Relaxed structures: Im-3m Li(100) on I4/mcm Nb5Si3(100)

4 cells of Li(100) on 1 of Nb5Si3(100), with [01-1] along [001]; the film is strained by +2.8% and +2.1% in the plane and −3.4% along its normal. The learned potential PET-MAD placed the film on the substrate, for up to three pairs of terminations. DFT then relaxed up to 6 Å on each side of the interface, with the rest of the substrate held and the rest of the film rigid, and the same atoms of each slab alone.

The interface (Li28Nb30Si18), relaxed in r2SCAN+rVV10:
76
Lattice="5.0515 0 0 0 10.0308 0 0 0 38.4" pbc="T T F"
Nb 2.522 0.714 6.786
Nb 0 9.311 6.783
Si 2.522 3.23 7.227
Si 5.045 6.802 7.228
Nb 0.002 2.168 7.997
Nb 2.523 7.868 7.995
Nb 1.263 5.018 8.765
Nb 3.789 5.014 8.769
Si 1.263 0.001 8.877
Si 3.789 0 8.875
Nb 2.529 2.169 9.654
Nb 0 7.864 9.653
Si 0.003 3.369 10.434
Si 2.525 6.664 10.433
Nb 0.001 0.781 11.03
Nb 2.528 9.252 11.029
Nb 2.526 4.253 11.621
Nb 0 5.782 11.622
Si 2.526 1.65 12.18
Si 0 8.381 12.18
Nb 0 2.819 13.065
Nb 2.526 7.212 13.065
Nb 1.263 0 13.83
Nb 3.789 0 13.83
Si 1.263 5.015 13.83
Si 3.789 5.015 13.83
Nb 2.526 2.819 14.596
Nb 0 7.212 14.596
Si 0 1.65 15.48
Si 2.526 8.381 15.48
Nb 5.05 4.258 16.031
Nb 2.524 5.772 16.032
Nb 2.516 0.769 16.666
Nb 5.042 9.262 16.666
Si 2.518 3.365 17.209
Si 5.044 6.666 17.209
Nb 5.025 2.176 18.042
Nb 2.5 7.855 18.041
Nb 1.272 5.022 18.846
Nb 3.798 5.01 18.847
Si 1.234 0.018 18.859
Si 3.76 10.013 18.859
Nb 2.536 2.168 19.622
Nb 0.01 7.863 19.621
Si 0.051 3.257 20.482
Si 2.576 6.775 20.481
Nb 4.961 0.73 21.004
Nb 2.436 9.302 21.005
Li 2.565 4.349 21.513
Li 0.041 5.684 21.514
Li 1.932 1.959 22.521
Li 4.468 8.08 22.52
Li 4.85 3.388 23.156
Li 2.331 6.649 23.155
Li 3.671 0.636 23.676
Li 1.146 9.406 23.682
Li 2.722 3.911 24.946
Li 0.199 6.13 24.945
Li 0.63 1.472 25.273
Li 3.16 8.57 25.27
Li 2.973 1.261 26.802
Li 0.447 3.768 26.802
Li 2.973 6.276 26.802
Li 0.447 8.784 26.802
Li 0.445 1.262 28.433
Li 2.97 3.77 28.433
Li 0.445 6.278 28.433
Li 2.97 8.785 28.433
Li 2.97 1.267 30.033
Li 0.444 3.775 30.033
Li 2.97 6.283 30.033
Li 0.444 8.79 30.033
Li 0.44 1.268 31.815
Li 2.966 3.776 31.815
Li 0.44 6.284 31.815
Li 2.966 8.792 31.815

The strained slab of Im-3m Li(100) alone (Li28), relaxed in r2SCAN+rVV10:
28
Lattice="5.0515 0 0 0 10.0308 0 0 0 23.04" pbc="T T F"
Li 0.396 1.273 6.504
Li 2.922 3.78 6.504
Li 0.396 6.288 6.504
Li 2.922 8.796 6.504
Li 2.925 1.271 8.287
Li 0.4 3.779 8.287
Li 2.925 6.286 8.287
Li 0.4 8.794 8.287
Li 0.401 1.267 9.888
Li 2.927 3.774 9.888
Li 0.401 6.282 9.888
Li 2.927 8.79 9.888
Li 2.929 1.265 11.522
Li 0.403 3.772 11.522
Li 2.929 6.28 11.522
Li 0.403 8.788 11.522
Li 0.401 1.266 13.153
Li 2.926 3.774 13.153
Li 0.401 6.282 13.153
Li 2.926 8.789 13.153
Li 2.925 1.271 14.754
Li 0.4 3.779 14.754
Li 2.925 6.287 14.754
Li 0.4 8.794 14.754
Li 0.396 1.273 16.536
Li 2.922 3.78 16.536
Li 0.396 6.288 16.536
Li 2.922 8.796 16.536

The interface (Li28Nb30Si18), relaxed in r2SCAN+rVV10:
76
Lattice="5.0515 0 0 0 10.0308 0 0 0 38.4" pbc="T T F"
Si 5.049 1.534 6.797
Si 2.522 8.493 6.794
Nb 0 4.095 7.402
Nb 2.521 5.937 7.398
Nb 2.526 0.841 7.825
Nb 0.003 9.186 7.829
Si 2.526 3.43 8.365
Si 5.046 6.596 8.361
Nb 0.004 2.236 9.335
Nb 2.523 7.793 9.335
Si 1.264 0 10.012
Si 3.789 -0.001 10.011
Nb 1.262 5.017 10.073
Nb 3.787 5.015 10.075
Nb 2.529 2.214 10.826
Nb 5.05 7.817 10.822
Si 0.003 3.367 11.713
Si 2.524 6.663 11.713
Nb 0 0.765 12.238
Nb 2.526 9.265 12.238
Nb 2.526 4.25 12.86
Nb 0 5.781 12.86
Si 2.526 1.65 13.406
Si 0 8.381 13.406
Nb 0 2.819 14.291
Nb 2.526 7.212 14.291
Nb 1.263 0 15.057
Nb 3.789 0 15.057
Si 1.263 5.015 15.057
Si 3.789 5.015 15.057
Nb 2.527 2.819 15.819
Nb 0.001 7.212 15.819
Si 0.002 1.651 16.728
Si 2.528 8.38 16.728
Nb 0 4.261 17.25
Nb 2.526 5.77 17.25
Nb 2.538 0.759 17.901
Nb 0.013 9.272 17.901
Si 2.534 3.367 18.387
Si 0.008 6.665 18.387
Nb 0.027 2.207 19.333
Nb 2.553 7.825 19.332
Nb 1.231 4.992 20.009
Nb 3.756 5.04 20.009
Si 3.826 0.016 20.148
Si 1.3 10.015 20.149
Nb 2.533 2.254 20.729
Nb 0.008 7.778 20.729
Li 0.165 0.804 22.159
Li 4.851 3.323 22.198
Li 2.325 6.714 22.195
Li 2.692 9.233 22.161
Li 2.112 4.071 23.104
Li 4.637 5.969 23.107
Li 3.125 1.366 23.787
Li 0.599 8.676 23.785
Li 0.868 1.473 25.035
Li 3.395 8.575 25.038
Li 3.925 3.851 25.217
Li 1.402 6.196 25.214
Li 3.743 1.262 26.814
Li 1.217 3.77 26.814
Li 3.743 6.278 26.814
Li 1.217 8.786 26.814
Li 1.215 1.264 28.446
Li 3.74 3.772 28.446
Li 1.215 6.28 28.446
Li 3.74 8.787 28.446
Li 3.74 1.269 30.046
Li 1.214 3.777 30.046
Li 3.74 6.285 30.046
Li 1.214 8.792 30.046
Li 1.21 1.27 31.828
Li 3.736 3.778 31.828
Li 1.21 6.286 31.828
Li 3.736 8.793 31.828

The interface (Li28Nb30Si18), relaxed in r2SCAN+rVV10:
76
Lattice="5.0515 0 0 0 10.0308 0 0 0 38.4" pbc="T T F"
Nb 0.005 2.696 6.897
Nb 2.531 7.335 6.896
Si 1.268 5.016 7.322
Si 3.795 5.016 7.323
Nb 3.789 0.007 7.546
Nb 1.26 10.026 7.547
Nb 2.533 2.828 8.234
Nb 0.007 7.205 8.235
Si 0 1.646 9.178
Si 2.53 8.387 9.176
Nb 0.005 4.263 9.621
Nb 2.53 5.771 9.619
Nb 2.525 0.768 10.312
Nb 5.05 9.267 10.312
Si 2.525 3.377 10.822
Si 5.05 6.655 10.823
Nb 0 2.197 11.72
Nb 2.526 7.834 11.72
Si 1.263 0 12.485
Si 3.789 0 12.485
Nb 1.263 5.015 12.485
Nb 3.789 5.015 12.485
Nb 2.526 2.197 13.251
Nb 0 7.834 13.251
Si 0 3.365 14.136
Si 2.526 6.666 14.136
Nb 0 0.765 14.682
Nb 2.526 9.265 14.682
Nb 2.526 4.25 15.304
Nb 0 5.781 15.304
Si 2.524 1.657 15.845
Si 0.002 8.375 15.845
Nb 0.002 2.819 16.72
Nb 2.526 7.213 16.718
Nb 1.26 0.003 17.476
Nb 3.787 0.001 17.469
Si 1.266 5.017 17.518
Si 3.79 5.015 17.519
Nb 2.532 2.827 18.28
Nb 5.047 7.204 18.279
Si 2.532 8.422 19.145
Si 5.033 1.611 19.152
Nb 0.004 4.207 19.673
Nb 2.539 5.829 19.679
Nb 2.526 0.81 20.218
Nb 5.029 9.21 20.202
Si 2.526 3.446 20.89
Si 0.022 6.585 20.893
Li 0.256 2.146 21.702
Li 2.279 7.938 21.698
Li 3.821 4.994 22.286
Li 3.89 0.038 22.642
Li 1.29 5.036 22.582
Li 3.045 2.545 23.27
Li 4.474 7.483 23.262
Li 1.339 10.011 23.453
Li 0.849 2.625 24.869
Li 1.604 7.356 24.886
Li 3.769 5.004 25.057
Li 3.788 9.997 25.249
Li 3.768 2.483 26.618
Li 1.242 4.99 26.618
Li 3.768 7.498 26.618
Li 1.242 10.006 26.618
Li 1.24 2.484 28.249
Li 3.765 4.992 28.249
Li 1.24 7.5 28.249
Li 3.765 10.007 28.249
Li 3.765 2.489 29.85
Li 1.239 4.997 29.85
Li 3.765 7.505 29.85
Li 1.239 10.012 29.85
Li 1.235 2.49 31.632
Li 3.761 4.998 31.632
Li 1.235 7.506 31.632
Li 3.761 10.014 31.632
